Relaxed structures from a DFT study of CH2C(C)CCHCHC adsorbed on Ru(0001)

They can include metastable forms and reference structures, such as a clean host or a free molecule. Learned potentials proposed many of the starting structures, and made any amorphous part.

A slab (C7H4Ru64), relaxed in rev-vdW-DF2 with the first 32 atoms held:
75
Lattice="10.8425 0 0 -5.4212 9.3898 0 0 0 22.5" pbc="T T F"
Ru 0 1.565 6
Ru 2.711 1.565 6
Ru 5.421 1.565 6
Ru 8.132 1.565 6
Ru -1.355 3.912 6
Ru 1.355 3.912 6
Ru 4.066 3.912 6
Ru 6.777 3.912 6
Ru -2.711 6.26 6
Ru 0 6.26 6
Ru 2.711 6.26 6
Ru 5.421 6.26 6
Ru -4.066 8.607 6
Ru -1.355 8.607 6
Ru 1.355 8.607 6
Ru 4.066 8.607 6
Ru 1.355 0.783 8.138
Ru 4.066 0.783 8.138
Ru 6.777 0.783 8.138
Ru 9.487 0.783 8.138
Ru 0 3.13 8.138
Ru 2.711 3.13 8.138
Ru 5.421 3.13 8.138
Ru 8.132 3.13 8.138
Ru -1.355 5.477 8.138
Ru 1.355 5.477 8.138
Ru 4.066 5.477 8.138
Ru 6.777 5.477 8.138
Ru -2.711 7.825 8.138
Ru 0 7.825 8.138
Ru 2.711 7.825 8.138
Ru 5.421 7.825 8.138
Ru 1.357 3.91 10.241
Ru -4.063 8.592 10.237
Ru 0.006 1.55 10.262
Ru 2.709 1.555 10.284
Ru 5.432 1.565 10.266
Ru 8.135 1.562 10.266
Ru -1.348 3.916 10.267
Ru 4.08 3.914 10.262
Ru 6.782 3.898 10.27
Ru 2.705 6.247 10.274
Ru -2.718 6.268 10.284
Ru 0.016 6.25 10.279
Ru 5.436 6.268 10.279
Ru -1.353 8.607 10.278
Ru 1.363 8.598 10.271
Ru 4.077 8.602 10.263
Ru 4.131 0.768 12.326
Ru 6.781 0.77 12.32
Ru 9.457 0.803 12.33
Ru 5.446 3.136 12.321
Ru 8.146 3.13 12.33
Ru 6.775 5.439 12.33
Ru -1.39 5.505 12.329
Ru 4.113 5.514 12.326
Ru 0.001 7.81 12.341
Ru 2.715 7.795 12.338
Ru -0.123 3.072 12.37
Ru 2.817 3.107 12.418
Ru 1.358 5.537 12.433
Ru -2.651 7.792 12.398
Ru 5.368 7.795 12.403
Ru 1.365 0.829 12.491
C 1.217 3.896 13.577
C -4.08 8.51 13.656
C 1.591 1.558 14.371
C 1.992 2.974 14.403
C 3.341 3.352 14.666
H 3.567 4.402 14.869
H 4.028 2.617 15.092
C -3.946 8.696 15.056
C 1.622 0.643 15.434
H -3.941 7.858 15.757
H 1.767 0.953 16.474

A slab (C7H4Ru64), relaxed in rev-vdW-DF2 with the first 32 atoms held:
75
Lattice="10.8425 0 0 -5.4212 9.3898 0 0 0 22.5" pbc="T T F"
Ru 0 1.565 6
Ru 2.711 1.565 6
Ru 5.421 1.565 6
Ru 8.132 1.565 6
Ru -1.355 3.912 6
Ru 1.355 3.912 6
Ru 4.066 3.912 6
Ru 6.777 3.912 6
Ru -2.711 6.26 6
Ru 0 6.26 6
Ru 2.711 6.26 6
Ru 5.421 6.26 6
Ru -4.066 8.607 6
Ru -1.355 8.607 6
Ru 1.355 8.607 6
Ru 4.066 8.607 6
Ru 1.355 0.783 8.138
Ru 4.066 0.783 8.138
Ru 6.777 0.783 8.138
Ru 9.487 0.783 8.138
Ru 0 3.13 8.138
Ru 2.711 3.13 8.138
Ru 5.421 3.13 8.138
Ru 8.132 3.13 8.138
Ru -1.355 5.477 8.138
Ru 1.355 5.477 8.138
Ru 4.066 5.477 8.138
Ru 6.777 5.477 8.138
Ru -2.711 7.825 8.138
Ru 0 7.825 8.138
Ru 2.711 7.825 8.138
Ru 5.421 7.825 8.138
Ru 0.007 1.567 10.272
Ru 2.714 1.563 10.292
Ru 5.415 1.567 10.272
Ru 8.146 1.568 10.269
Ru -1.344 3.89 10.253
Ru 1.359 3.903 10.261
Ru 4.058 3.901 10.275
Ru 6.78 3.908 10.276
Ru -2.716 6.27 10.269
Ru -0.003 6.264 10.261
Ru 2.723 6.268 10.255
Ru 5.436 6.257 10.265
Ru -4.061 8.602 10.28
Ru -1.332 8.604 10.25
Ru 1.361 8.614 10.255
Ru 4.073 8.603 10.278
Ru 1.318 0.763 12.329
Ru 6.811 0.8 12.319
Ru 9.493 0.789 12.335
Ru 5.38 3.121 12.341
Ru 8.148 3.129 12.329
Ru 6.758 5.427 12.327
Ru 4.105 5.497 12.317
Ru 5.391 7.822 12.326
Ru 2.726 7.851 12.32
Ru 4.061 0.849 12.437
Ru -0.089 3.087 12.407
Ru 2.759 3.09 12.435
Ru -1.407 5.458 12.355
Ru 1.414 5.54 12.373
Ru 0.079 7.795 12.407
Ru -2.818 7.764 12.467
C 1.269 3.889 13.61
C -1.26 8.686 13.638
C -0.756 6.37 14.037
C -1.685 7.508 14.353
C 1.387 4.995 14.524
C 0.516 6.139 14.64
C -3.063 7.373 14.686
H -3.431 6.393 15.004
H 2.291 5.045 15.143
H -3.589 8.241 15.087
H 0.884 6.904 15.339

A slab (C7H4Ru64), relaxed in rev-vdW-DF2 with the first 32 atoms held:
75
Lattice="10.8425 0 0 -5.4212 9.3898 0 0 0 22.5" pbc="T T F"
Ru 0 1.565 6
Ru 2.711 1.565 6
Ru 5.421 1.565 6
Ru 8.132 1.565 6
Ru -1.355 3.912 6
Ru 1.355 3.912 6
Ru 4.066 3.912 6
Ru 6.777 3.912 6
Ru -2.711 6.26 6
Ru 0 6.26 6
Ru 2.711 6.26 6
Ru 5.421 6.26 6
Ru -4.066 8.607 6
Ru -1.355 8.607 6
Ru 1.355 8.607 6
Ru 4.066 8.607 6
Ru 1.355 0.783 8.138
Ru 4.066 0.783 8.138
Ru 6.777 0.783 8.138
Ru 9.487 0.783 8.138
Ru 0 3.13 8.138
Ru 2.711 3.13 8.138
Ru 5.421 3.13 8.138
Ru 8.132 3.13 8.138
Ru -1.355 5.477 8.138
Ru 1.355 5.477 8.138
Ru 4.066 5.477 8.138
Ru 6.777 5.477 8.138
Ru -2.711 7.825 8.138
Ru 0 7.825 8.138
Ru 2.711 7.825 8.138
Ru 5.421 7.825 8.138
Ru 0.015 1.562 10.265
Ru 2.705 1.575 10.269
Ru 5.418 1.569 10.261
Ru 8.144 1.573 10.255
Ru -1.349 3.908 10.278
Ru 1.361 3.907 10.28
Ru 4.089 3.909 10.251
Ru 6.782 3.919 10.255
Ru -2.696 6.263 10.269
Ru 0.006 6.262 10.273
Ru 2.714 6.259 10.292
Ru 5.416 6.262 10.272
Ru -4.062 8.603 10.276
Ru -1.344 8.585 10.254
Ru 1.359 8.598 10.26
Ru 4.058 8.596 10.275
Ru 1.337 0.732 12.327
Ru 9.526 0.802 12.317
Ru -0.03 3.128 12.326
Ru 8.147 3.156 12.32
Ru -1.349 5.484 12.335
Ru 1.318 5.459 12.329
Ru 6.811 5.495 12.319
Ru -2.695 7.824 12.329
Ru 5.38 7.816 12.342
Ru 4.014 0.763 12.356
Ru 6.835 0.845 12.373
Ru 5.501 3.1 12.406
Ru 4.061 5.544 12.436
Ru -0.09 7.783 12.407
Ru 2.759 7.786 12.435
Ru 2.603 3.069 12.467
C 4.161 3.992 13.637
C 1.269 8.584 13.61
C 4.664 1.675 14.037
C 3.736 2.813 14.353
C 6.808 0.301 14.525
C 5.936 1.444 14.64
C 2.357 2.682 14.688
H 1.987 1.703 15.007
H 7.71 0.352 15.144
H 1.835 3.552 15.087
H 6.305 2.21 15.338

A slab (C7H4Ru64), relaxed in rev-vdW-DF2 with the first 32 atoms held:
75
Lattice="10.8425 0 0 -5.4212 9.3898 0 0 0 22.5" pbc="T T F"
Ru 0 1.565 6
Ru 2.711 1.565 6
Ru 5.421 1.565 6
Ru 8.132 1.565 6
Ru -1.355 3.912 6
Ru 1.355 3.912 6
Ru 4.066 3.912 6
Ru 6.777 3.912 6
Ru -2.711 6.26 6
Ru 0 6.26 6
Ru 2.711 6.26 6
Ru 5.421 6.26 6
Ru -4.066 8.607 6
Ru -1.355 8.607 6
Ru 1.355 8.607 6
Ru 4.066 8.607 6
Ru 1.355 0.783 8.138
Ru 4.066 0.783 8.138
Ru 6.777 0.783 8.138
Ru 9.487 0.783 8.138
Ru 0 3.13 8.138
Ru 2.711 3.13 8.138
Ru 5.421 3.13 8.138
Ru 8.132 3.13 8.138
Ru -1.355 5.477 8.138
Ru 1.355 5.477 8.138
Ru 4.066 5.477 8.138
Ru 6.777 5.477 8.138
Ru -2.711 7.825 8.138
Ru 0 7.825 8.138
Ru 2.711 7.825 8.138
Ru 5.421 7.825 8.138
Ru 0.003 1.52 10.236
Ru -1.358 3.922 10.239
Ru 2.72 6.275 10.235
Ru 2.711 1.569 10.274
Ru 5.428 1.563 10.276
Ru 8.137 1.576 10.282
Ru 1.381 3.93 10.266
Ru 4.07 3.897 10.284
Ru 6.796 3.904 10.278
Ru -2.709 6.245 10.271
Ru -0.017 6.284 10.264
Ru 5.422 6.273 10.269
Ru -4.047 8.61 10.268
Ru -1.356 8.614 10.272
Ru 1.371 8.601 10.276
Ru 4.058 8.59 10.282
Ru 1.363 0.745 12.328
Ru 9.478 0.716 12.347
Ru 4.078 0.794 12.329
Ru 6.798 0.796 12.343
Ru 0.048 3.053 12.313
Ru 5.468 3.105 12.339
Ru 6.737 5.496 12.325
Ru -2.708 7.808 12.332
Ru 5.463 7.846 12.326
Ru -0.041 7.86 12.335
Ru 2.738 3.14 12.438
Ru 8.093 3.113 12.443
Ru 4.115 5.429 12.359
Ru 1.264 5.487 12.416
Ru -1.368 5.592 12.409
Ru 2.73 7.86 12.44
C -1.329 4.002 13.603
C 2.715 6.261 13.626
C 1.118 4.237 14.035
C -0.136 3.498 14.318
C -0.072 2.062 14.445
C 3.273 5.25 14.471
C 2.427 4.052 14.597
H 9.845 1.528 14.7
H 0.85 1.603 14.821
H 4.084 5.425 15.185
H 2.626 3.338 15.405

A slab (C7H4Ru64), relaxed in rev-vdW-DF2 with the first 32 atoms held:
75
Lattice="10.8425 0 0 -5.4212 9.3898 0 0 0 22.5" pbc="T T F"
Ru 0 1.565 6
Ru 2.711 1.565 6
Ru 5.421 1.565 6
Ru 8.132 1.565 6
Ru -1.355 3.912 6
Ru 1.355 3.912 6
Ru 4.066 3.912 6
Ru 6.777 3.912 6
Ru -2.711 6.26 6
Ru 0 6.26 6
Ru 2.711 6.26 6
Ru 5.421 6.26 6
Ru -4.066 8.607 6
Ru -1.355 8.607 6
Ru 1.355 8.607 6
Ru 4.066 8.607 6
Ru 1.355 0.783 8.138
Ru 4.066 0.783 8.138
Ru 6.777 0.783 8.138
Ru 9.487 0.783 8.138
Ru 0 3.13 8.138
Ru 2.711 3.13 8.138
Ru 5.421 3.13 8.138
Ru 8.132 3.13 8.138
Ru -1.355 5.477 8.138
Ru 1.355 5.477 8.138
Ru 4.066 5.477 8.138
Ru 6.777 5.477 8.138
Ru -2.711 7.825 8.138
Ru 0 7.825 8.138
Ru 2.711 7.825 8.138
Ru 5.421 7.825 8.138
Ru 5.412 1.561 10.232
Ru 4.072 8.596 10.247
Ru 0.021 1.571 10.261
Ru 2.734 1.557 10.275
Ru 8.117 1.563 10.264
Ru -1.356 3.905 10.269
Ru 1.352 3.916 10.266
Ru 4.063 3.901 10.27
Ru 6.798 3.913 10.28
Ru 0.001 6.245 10.274
Ru -2.7 6.259 10.277
Ru 2.734 6.258 10.275
Ru 5.422 6.266 10.281
Ru -4.071 8.603 10.278
Ru -1.349 8.614 10.273
Ru 1.345 8.573 10.263
Ru 1.42 0.804 12.327
Ru 9.525 0.886 12.336
Ru 0.028 3.148 12.325
Ru 2.67 3.145 12.327
Ru 4.073 5.429 12.332
Ru -1.36 5.468 12.332
Ru 1.374 5.489 12.332
Ru 6.776 5.529 12.336
Ru -2.727 7.844 12.345
Ru -0.006 7.763 12.335
Ru 6.811 0.704 12.399
Ru 4.024 0.774 12.439
Ru 5.447 3.199 12.363
Ru 2.625 7.759 12.393
Ru 5.468 7.811 12.441
Ru 8.138 3.127 12.453
C 4.003 8.643 13.548
C 5.42 1.555 13.623
C 7.983 1.219 13.984
C 9.05 0.311 14.527
C 6.008 2.539 14.479
C 7.468 2.43 14.579
H 5.447 3.144 15.197
H 7.997 2.968 15.375
C 9.624 0.454 15.758
H 4.961 9.138 16.097
H 9.305 1.24 16.441
